Relaxed structures from a DFT study of the reaction CH3* + H* → CH4(g) (recombinative desorption) at facing atoms of two dimer rows (Si-CH3 and Si-H) on otherwise clean Si(001)-2×1

They can include metastable forms and reference structures, such as a clean host or a free molecule. Learned potentials proposed many of the starting structures, and made any amorphous part.

A slab (CH36Si112), relaxed in r2SCAN+rVV10 with the first 64 atoms held:
149
Lattice="15.3748 0 0 0 15.3748 0 0 0 25" pbc="T T F"
H 1.922 0.789 6
H 5.766 0.789 6
H 9.609 0.789 6
H 13.453 0.789 6
H 1.922 3.055 6
H 5.766 3.055 6
H 9.609 3.055 6
H 13.453 3.055 6
H 1.922 4.633 6
H 5.766 4.633 6
H 9.609 4.633 6
H 13.453 4.633 6
H 1.922 6.899 6
H 5.766 6.899 6
H 9.609 6.899 6
H 13.453 6.899 6
H 1.922 8.476 6
H 5.766 8.476 6
H 9.609 8.476 6
H 13.453 8.476 6
H 1.922 10.742 6
H 5.766 10.742 6
H 9.609 10.742 6
H 13.453 10.742 6
H 1.922 12.32 6
H 5.766 12.32 6
H 9.609 12.32 6
H 13.453 12.32 6
H 1.922 14.586 6
H 5.766 14.586 6
H 9.609 14.586 6
H 13.453 14.586 6
Si 1.922 1.922 6.968
Si 5.766 1.922 6.968
Si 9.609 1.922 6.968
Si 13.453 1.922 6.968
Si 1.922 5.766 6.968
Si 5.766 5.766 6.968
Si 9.609 5.766 6.968
Si 13.453 5.766 6.968
Si 1.922 9.609 6.968
Si 5.766 9.609 6.968
Si 9.609 9.609 6.968
Si 13.453 9.609 6.968
Si 1.922 13.453 6.968
Si 5.766 13.453 6.968
Si 9.609 13.453 6.968
Si 13.453 13.453 6.968
Si 0 1.922 8.327
Si 3.844 1.922 8.327
Si 7.687 1.922 8.327
Si 11.531 1.922 8.327
Si 0 5.766 8.327
Si 3.844 5.766 8.327
Si 7.687 5.766 8.327
Si 11.531 5.766 8.327
Si 0 9.609 8.327
Si 3.844 9.609 8.327
Si 7.687 9.609 8.327
Si 11.531 9.609 8.327
Si 0 13.453 8.327
Si 3.844 13.453 8.327
Si 7.687 13.453 8.327
Si 11.531 13.453 8.327
Si 3.913 0 9.68
Si 7.671 0 9.678
Si 11.588 0 9.679
Si 15.355 0 9.689
Si 3.868 3.848 9.693
Si 7.639 3.842 9.679
Si 11.536 3.841 9.682
Si 15.308 3.846 9.688
Si 3.918 7.687 9.679
Si 7.685 7.687 9.686
Si 11.585 7.687 9.679
Si 15.343 7.687 9.681
Si 3.868 11.527 9.693
Si 7.639 11.533 9.68
Si 11.536 11.533 9.682
Si 15.308 11.529 9.687
Si 1.959 0 10.937
Si 9.633 0 10.936
Si 1.949 7.687 10.916
Si 1.89 3.846 10.953
Si 9.583 3.856 10.958
Si 9.646 7.688 10.957
Si 1.89 11.529 10.952
Si 9.582 11.519 10.958
Si 5.798 0 11.138
Si 13.473 0 11.141
Si 5.756 3.841 11.135
Si 13.413 3.839 11.134
Si 5.804 7.688 11.137
Si 13.468 7.688 11.137
Si 5.756 11.534 11.135
Si 13.412 11.537 11.133
Si 1.925 1.92 12.279
Si 9.608 1.918 12.26
Si 1.922 5.793 12.27
Si 9.6 5.769 12.286
Si 1.922 9.582 12.27
Si 9.6 9.606 12.287
Si 1.925 13.454 12.278
Si 9.608 13.458 12.259
Si 5.787 1.92 12.545
Si 13.425 1.921 12.549
Si 5.847 5.76 12.537
Si 13.398 5.759 12.535
Si 5.846 9.615 12.538
Si 13.399 9.616 12.534
Si 5.787 13.455 12.546
Si 13.425 13.454 12.549
Si 3.801 5.788 13.742
Si 3.801 9.587 13.742
Si 3.761 1.8 13.804
Si 11.401 1.819 13.807
Si 0.086 2.013 13.792
Si 7.805 2.031 13.807
Si 0.054 5.642 13.771
Si 7.847 5.745 13.825
Si 11.404 5.893 13.831
Si 11.406 9.482 13.832
Si 7.846 9.628 13.826
Si 0.054 9.732 13.77
Si 7.806 13.342 13.807
Si 0.087 13.36 13.79
Si 3.76 13.576 13.804
Si 11.401 13.556 13.807
Si 0.991 0 14.541
Si 8.679 -0.001 14.541
Si 2.846 3.809 14.527
Si 10.525 3.861 14.528
Si 10.526 11.514 14.528
Si 2.845 11.566 14.527
Si 0.772 7.687 14.563
Si 3.123 7.688 14.957
Si 8.431 7.686 15.051
Si 0.62 3.84 15.228
Si 8.306 3.866 15.226
Si 0.62 11.534 15.228
Si 8.307 11.507 15.226
Si 3.219 0.001 15.27
Si 10.901 0 15.267
Si 10.871 7.687 15.294
H 3.484 7.688 16.402
H 6.53 7.684 16.665
C 7.619 7.685 16.755
H 7.919 6.799 17.318
H 7.917 8.571 17.319

A slab (H32Si112), relaxed in r2SCAN+rVV10 with the first 64 atoms held:
144
Lattice="15.3748 0 0 0 15.3748 0 0 0 25" pbc="T T F"
H 1.922 0.789 6
H 5.766 0.789 6
H 9.609 0.789 6
H 13.453 0.789 6
H 1.922 3.055 6
H 5.766 3.055 6
H 9.609 3.055 6
H 13.453 3.055 6
H 1.922 4.633 6
H 5.766 4.633 6
H 9.609 4.633 6
H 13.453 4.633 6
H 1.922 6.899 6
H 5.766 6.899 6
H 9.609 6.899 6
H 13.453 6.899 6
H 1.922 8.476 6
H 5.766 8.476 6
H 9.609 8.476 6
H 13.453 8.476 6
H 1.922 10.742 6
H 5.766 10.742 6
H 9.609 10.742 6
H 13.453 10.742 6
H 1.922 12.32 6
H 5.766 12.32 6
H 9.609 12.32 6
H 13.453 12.32 6
H 1.922 14.586 6
H 5.766 14.586 6
H 9.609 14.586 6
H 13.453 14.586 6
Si 1.922 1.922 6.968
Si 5.766 1.922 6.968
Si 9.609 1.922 6.968
Si 13.453 1.922 6.968
Si 1.922 5.766 6.968
Si 5.766 5.766 6.968
Si 9.609 5.766 6.968
Si 13.453 5.766 6.968
Si 1.922 9.609 6.968
Si 5.766 9.609 6.968
Si 9.609 9.609 6.968
Si 13.453 9.609 6.968
Si 1.922 13.453 6.968
Si 5.766 13.453 6.968
Si 9.609 13.453 6.968
Si 13.453 13.453 6.968
Si 0 1.922 8.327
Si 3.844 1.922 8.327
Si 7.687 1.922 8.327
Si 11.531 1.922 8.327
Si 0 5.766 8.327
Si 3.844 5.766 8.327
Si 7.687 5.766 8.327
Si 11.531 5.766 8.327
Si 0 9.609 8.327
Si 3.844 9.609 8.327
Si 7.687 9.609 8.327
Si 11.531 9.609 8.327
Si 0 13.453 8.327
Si 3.844 13.453 8.327
Si 7.687 13.453 8.327
Si 11.531 13.453 8.327
Si 3.907 0 9.683
Si 7.671 0 9.687
Si 11.596 0 9.681
Si 15.361 0 9.687
Si 3.861 3.841 9.682
Si 7.628 3.842 9.679
Si 11.55 3.843 9.684
Si 15.315 3.843 9.683
Si 3.892 7.687 9.688
Si 7.669 7.687 9.686
Si 11.596 7.687 9.684
Si 15.354 7.687 9.686
Si 3.861 11.534 9.682
Si 7.628 11.533 9.679
Si 11.55 11.531 9.684
Si 15.315 11.532 9.683
Si 1.956 0 10.945
Si 9.642 0 10.939
Si 1.898 3.841 10.942
Si 9.58 3.843 10.939
Si 9.64 7.688 10.94
Si 1.898 11.534 10.941
Si 9.58 11.532 10.939
Si 1.938 7.688 10.957
Si 5.792 0 11.144
Si 13.481 0 11.14
Si 5.741 3.835 11.133
Si 13.425 3.843 11.14
Si 5.785 7.688 11.138
Si 13.48 7.687 11.149
Si 5.741 11.54 11.133
Si 13.425 11.532 11.14
Si 1.921 1.921 12.271
Si 9.608 1.922 12.267
Si 1.886 5.76 12.27
Si 9.609 5.764 12.266
Si 1.887 9.615 12.271
Si 9.609 9.61 12.266
Si 1.921 13.453 12.271
Si 9.607 13.454 12.266
Si 13.449 1.921 12.547
Si 5.783 5.756 12.535
Si 5.782 9.619 12.535
Si 13.45 13.454 12.548
Si 5.764 1.921 12.555
Si 13.453 5.759 12.554
Si 13.453 9.616 12.554
Si 5.764 13.454 12.555
Si 3.735 1.802 13.814
Si 11.423 1.815 13.802
Si 0.099 2.021 13.802
Si 7.794 2.028 13.805
Si 0.105 5.658 13.803
Si 7.798 5.652 13.804
Si 3.746 5.778 13.763
Si 11.423 5.872 13.801
Si 11.424 9.504 13.801
Si 3.746 9.598 13.764
Si 0.105 9.717 13.804
Si 7.797 9.72 13.804
Si 7.795 13.346 13.804
Si 0.1 13.351 13.802
Si 3.735 13.572 13.813
Si 11.423 13.562 13.802
Si 0.989 -0.001 14.53
Si 8.681 -0.001 14.541
Si 2.802 3.797 14.545
Si 10.538 3.844 14.538
Si 8.675 7.686 14.534
Si 10.539 11.532 14.537
Si 2.8 11.578 14.547
Si 0.713 7.687 14.799
Si 3.015 7.688 14.896
Si 3.209 0 15.274
Si 10.905 0.001 15.264
Si 0.588 3.835 15.261
Si 8.314 3.84 15.267
Si 10.898 7.688 15.257
Si 0.585 11.539 15.266
Si 8.316 11.533 15.265

A slab (CH38Si112), relaxed in r2SCAN+rVV10 with the first 64 atoms held:
151
Lattice="15.3748 0 0 0 15.3748 0 0 0 25" pbc="T T F"
H 1.922 0.789 6
H 5.766 0.789 6
H 9.609 0.789 6
H 13.453 0.789 6
H 1.922 3.055 6
H 5.766 3.055 6
H 9.609 3.055 6
H 13.453 3.055 6
H 1.922 4.633 6
H 5.766 4.633 6
H 9.609 4.633 6
H 13.453 4.633 6
H 1.922 6.899 6
H 5.766 6.899 6
H 9.609 6.899 6
H 13.453 6.899 6
H 1.922 8.476 6
H 5.766 8.476 6
H 9.609 8.476 6
H 13.453 8.476 6
H 1.922 10.742 6
H 5.766 10.742 6
H 9.609 10.742 6
H 13.453 10.742 6
H 1.922 12.32 6
H 5.766 12.32 6
H 9.609 12.32 6
H 13.453 12.32 6
H 1.922 14.586 6
H 5.766 14.586 6
H 9.609 14.586 6
H 13.453 14.586 6
Si 1.922 1.922 6.968
Si 5.766 1.922 6.968
Si 9.609 1.922 6.968
Si 13.453 1.922 6.968
Si 1.922 5.766 6.968
Si 5.766 5.766 6.968
Si 9.609 5.766 6.968
Si 13.453 5.766 6.968
Si 1.922 9.609 6.968
Si 5.766 9.609 6.968
Si 9.609 9.609 6.968
Si 13.453 9.609 6.968
Si 1.922 13.453 6.968
Si 5.766 13.453 6.968
Si 9.609 13.453 6.968
Si 13.453 13.453 6.968
Si 0 1.922 8.327
Si 3.844 1.922 8.327
Si 7.687 1.922 8.327
Si 11.531 1.922 8.327
Si 0 5.766 8.327
Si 3.844 5.766 8.327
Si 7.687 5.766 8.327
Si 11.531 5.766 8.327
Si 0 9.609 8.327
Si 3.844 9.609 8.327
Si 7.687 9.609 8.327
Si 11.531 9.609 8.327
Si 0 13.453 8.327
Si 3.844 13.453 8.327
Si 7.687 13.453 8.327
Si 11.531 13.453 8.327
Si 3.907 0 9.681
Si 7.672 0 9.687
Si 11.594 0 9.683
Si 15.358 0 9.689
Si 3.862 3.842 9.686
Si 7.635 3.843 9.685
Si 11.549 3.842 9.688
Si 15.321 3.843 9.686
Si 3.901 7.687 9.677
Si 7.661 7.687 9.677
Si 11.589 7.687 9.677
Si 15.347 7.687 9.678
Si 3.862 11.532 9.686
Si 7.634 11.532 9.685
Si 11.549 11.533 9.687
Si 15.32 11.532 9.686
Si 1.955 0 10.942
Si 9.641 0 10.944
Si 1.941 7.688 10.924
Si 9.63 7.687 10.923
Si 1.9 3.847 10.955
Si 9.587 3.849 10.956
Si 1.899 11.527 10.955
Si 9.587 11.526 10.956
Si 5.791 0 11.143
Si 13.478 0 11.147
Si 5.743 3.84 11.134
Si 13.43 3.838 11.139
Si 5.782 7.688 11.134
Si 13.47 7.688 11.137
Si 5.742 11.535 11.134
Si 13.43 11.537 11.139
Si 1.92 1.918 12.277
Si 9.604 1.92 12.277
Si 1.888 5.779 12.258
Si 9.576 5.781 12.258
Si 1.888 9.596 12.258
Si 9.576 9.594 12.259
Si 1.92 13.456 12.276
Si 9.604 13.455 12.276
Si 5.785 5.761 12.534
Si 13.468 5.76 12.539
Si 5.784 9.614 12.534
Si 13.468 9.615 12.539
Si 5.758 1.922 12.55
Si 13.445 1.92 12.559
Si 5.758 13.453 12.551
Si 13.445 13.455 12.559
Si 3.739 5.805 13.749
Si 3.738 9.571 13.749
Si 3.737 1.804 13.816
Si 11.415 1.804 13.82
Si 0.101 2.018 13.812
Si 7.782 2.023 13.807
Si 0.12 5.712 13.796
Si 7.807 5.726 13.794
Si 11.422 5.808 13.755
Si 7.807 9.647 13.794
Si 11.422 9.568 13.755
Si 0.119 9.663 13.796
Si 0.102 13.356 13.811
Si 7.782 13.351 13.806
Si 3.735 13.572 13.816
Si 11.415 13.571 13.82
Si 2.811 3.814 14.533
Si 10.489 3.817 14.533
Si 2.809 11.562 14.533
Si 10.489 11.559 14.533
Si 1.001 0 14.551
Si 8.662 0 14.553
Si 0.651 7.688 14.975
Si 3.053 7.688 14.998
Si 8.318 7.687 15.014
Si 10.728 7.688 15.002
Si 0.601 3.862 15.227
Si 8.277 3.866 15.221
Si 0.599 11.513 15.228
Si 8.277 11.508 15.221
Si 3.227 0 15.285
Si 10.886 0.001 15.28
H 0.15 7.687 16.382
H 3.623 7.688 16.377
H 11.306 7.688 16.378
H 6.547 7.684 16.749
C 7.639 7.686 16.771
H 7.971 6.799 17.314
H 7.967 8.575 17.313

A slab (CH36Si112), relaxed in r2SCAN+rVV10 with the first 64 atoms held:
149
Lattice="15.3748 0 0 0 15.3748 0 0 0 25" pbc="T T F"
H 1.922 0.789 6
H 5.766 0.789 6
H 9.609 0.789 6
H 13.453 0.789 6
H 1.922 3.055 6
H 5.766 3.055 6
H 9.609 3.055 6
H 13.453 3.055 6
H 1.922 4.633 6
H 5.766 4.633 6
H 9.609 4.633 6
H 13.453 4.633 6
H 1.922 6.899 6
H 5.766 6.899 6
H 9.609 6.899 6
H 13.453 6.899 6
H 1.922 8.476 6
H 5.766 8.476 6
H 9.609 8.476 6
H 13.453 8.476 6
H 1.922 10.742 6
H 5.766 10.742 6
H 9.609 10.742 6
H 13.453 10.742 6
H 1.922 12.32 6
H 5.766 12.32 6
H 9.609 12.32 6
H 13.453 12.32 6
H 1.922 14.586 6
H 5.766 14.586 6
H 9.609 14.586 6
H 13.453 14.586 6
Si 1.922 1.922 6.968
Si 5.766 1.922 6.968
Si 9.609 1.922 6.968
Si 13.453 1.922 6.968
Si 1.922 5.766 6.968
Si 5.766 5.766 6.968
Si 9.609 5.766 6.968
Si 13.453 5.766 6.968
Si 1.922 9.609 6.968
Si 5.766 9.609 6.968
Si 9.609 9.609 6.968
Si 13.453 9.609 6.968
Si 1.922 13.453 6.968
Si 5.766 13.453 6.968
Si 9.609 13.453 6.968
Si 13.453 13.453 6.968
Si 0 1.922 8.327
Si 3.844 1.922 8.327
Si 7.687 1.922 8.327
Si 11.531 1.922 8.327
Si 0 5.766 8.327
Si 3.844 5.766 8.327
Si 7.687 5.766 8.327
Si 11.531 5.766 8.327
Si 0 9.609 8.327
Si 3.844 9.609 8.327
Si 7.687 9.609 8.327
Si 11.531 9.609 8.327
Si 0 13.453 8.327
Si 3.844 13.453 8.327
Si 7.687 13.453 8.327
Si 11.531 13.453 8.327
Si 3.908 0 9.681
Si 7.669 0 9.687
Si 11.593 0 9.68
Si 15.359 0 9.687
Si 3.862 3.842 9.686
Si 7.634 3.843 9.684
Si 11.547 3.843 9.687
Si 15.324 3.843 9.686
Si 3.898 7.687 9.681
Si 7.663 7.688 9.682
Si 11.587 7.687 9.678
Si 15.349 7.687 9.678
Si 3.862 11.533 9.685
Si 7.634 11.532 9.684
Si 11.547 11.532 9.686
Si 15.324 11.532 9.686
Si 1.956 0 10.941
Si 9.64 0 10.939
Si 1.938 7.687 10.935
Si 9.632 7.687 10.934
Si 1.902 3.845 10.958
Si 9.585 3.849 10.957
Si 1.902 11.529 10.958
Si 9.585 11.526 10.956
Si 5.79 0 11.144
Si 13.478 0 11.141
Si 5.742 3.837 11.133
Si 13.43 3.836 11.132
Si 5.782 7.688 11.136
Si 13.471 7.688 11.133
Si 5.743 11.538 11.133
Si 13.43 11.539 11.132
Si 1.923 1.916 12.276
Si 9.607 1.917 12.273
Si 1.892 5.778 12.268
Si 9.573 5.779 12.27
Si 1.892 9.597 12.268
Si 9.572 9.596 12.27
Si 1.922 13.459 12.276
Si 9.607 13.458 12.272
Si 5.783 5.755 12.533
Si 13.469 5.759 12.53
Si 5.783 9.62 12.533
Si 13.469 9.616 12.529
Si 5.759 1.92 12.554
Si 13.445 1.92 12.551
Si 5.759 13.455 12.555
Si 13.445 13.455 12.551
Si 3.735 1.8 13.82
Si 11.42 1.804 13.813
Si 0.098 2.017 13.802
Si 7.787 2.021 13.806
Si 0.108 5.696 13.795
Si 7.799 5.72 13.8
Si 3.743 5.798 13.754
Si 11.437 5.802 13.76
Si 3.743 9.577 13.754
Si 11.436 9.574 13.76
Si 0.108 9.679 13.796
Si 7.799 9.656 13.799
Si 0.098 13.358 13.802
Si 7.788 13.354 13.806
Si 3.734 13.575 13.82
Si 11.42 13.571 13.813
Si 0.986 0 14.546
Si 8.684 0 14.545
Si 2.808 3.809 14.53
Si 10.496 3.816 14.534
Si 2.807 11.566 14.53
Si 10.496 11.56 14.535
Si 0.67 7.688 14.897
Si 10.699 7.688 14.935
Si 3.054 7.688 14.992
Si 8.294 7.688 15.012
Si 0.596 3.85 15.227
Si 8.282 3.862 15.225
Si 0.596 11.525 15.228
Si 8.282 11.514 15.225
Si 3.209 0 15.288
Si 10.908 0 15.281
H 3.609 7.688 16.376
H 6.539 7.682 16.757
C 7.631 7.687 16.773
H 7.969 6.802 17.314
H 7.961 8.578 17.31
